Relaxed structures: Ni3Sn2 with Au on 6 of 12 Ni sites and Al on 4 of 8 Sn sites

The cell and atoms relaxed within their starting symmetry. The learned potential PET-MAD chose the sites of any additives.

The crystal (Al4Au6Ni6Sn4), relaxed in r2SCAN:
{"group": "Pm", "cell": {"a": 7.266, "b": 5.417, "c": 8.288, "beta": 91.11}, "sites": [["Al", "1a", 0.074, 0, 0.8828], ["Al", "1b", 0.4157, 0.5, 0.8707], ["Al", "1b", 0.8942, 0.5, 0.6151], ["Al", "1b", 0.9182, 0.5, 0.1326], ["Au", "2c", 0.2262, 0.2534, 0.6455], ["Au", "2c", 0.2439, 0.2533, 0.1069], ["Au", "2c", 0.7615, 0.254, 0.8748], ["Ni", "1a", 0.4206, 0, 0.8728], ["Ni", "1a", 0.9056, 0, 0.6261], ["Ni", "1b", 0.0967, 0.5, 0.3752], ["Ni", "1b", 0.5945, 0.5, 0.1255], ["Ni", "2c", 0.7632, 0.2659, 0.3776], ["Sn", "1a", 0.0552, 0, 0.3536], ["Sn", "1a", 0.5699, 0, 0.5846], ["Sn", "1a", 0.6129, 0, 0.1491], ["Sn", "1b", 0.4527, 0.5, 0.4025]]}
